Relaxed surfaces of HfZr2N (C2221)

Miller indices refer to the conventional cell with roughly a = 5.6 Å, b = 9.8 Å, c = 5.2 Å. A slab's termination, or an adsorbate's site, needn't be the most stable one. Unless it was free, the lattice is the bulk crystal's, which may come from another functional.

A (001) slab (6 Hf, 6 N and 12 Zr atoms), relaxed in r2SCAN with the first 8 atoms held:
24
Lattice="5.6133 0 0 -2.7547 4.8909 0 0 0 29.4317" pbc="T T F"
Zr 3.672 0.002 12.747
Hf 1.01 1.728 12.749
Zr -1.8 3.2 12.752
N 2.812 1.637 14.061
Zr 4.659 1.69 15.376
Hf 1.849 3.163 15.373
Zr -0.813 4.889 15.37
N 0.046 3.254 16.685
Zr 3.724 0.081 7.527
Zr 3.698 3.21 7.537
Hf 1.013 1.649 7.611
N 2.806 1.629 8.837
Zr 4.661 1.682 10.098
Hf 1.852 3.177 10.109
Zr -0.821 4.86 10.085
N 0.05 3.246 11.431
Zr 3.664 0.007 18.003
Hf 1.001 1.721 17.993
Zr -1.798 3.198 18.006
N 2.802 1.637 19.276
Zr 1.898 0.003 20.623
Hf 1.848 3.199 20.573
Zr -0.964 1.721 20.661
N 0.049 3.282 21.504
